Relaxed structures from a DFT study of gaseous ZnClBr; name: bromochlorozinc

They can include metastable forms and fragments. An ion may have rearranged or come apart. Learned potentials proposed many of the starting structures.

The neutral form of ZnClBr (1 Br, 1 Cl and 1 Zn atoms, singlet), relaxed in ωB97X-D3(BJ):
3
pbc="F F F"
Zn 0.041 -0.007 0.013
Cl 1.992 -0.179 0.733
Br -2.033 0.186 -0.745

The cation of ZnClBr (1 Br, 1 Cl and 1 Zn atoms, charge +1, doublet), relaxed in ωB97X-D3(BJ):
3
pbc="F F F"
Zn 0.108 -0.007 0.038
Cl 2.03 -0.129 0.72
Br -2.139 0.137 -0.758

The anion of ZnClBr (1 Br, 1 Cl and 1 Zn atoms, charge -1, doublet), relaxed in ωB97X-D3(BJ):
3
pbc="F F F"
Zn 0.325 0.418 -0.621
Cl 1.717 -0.349 1.006
Br -2.042 -0.07 -0.385
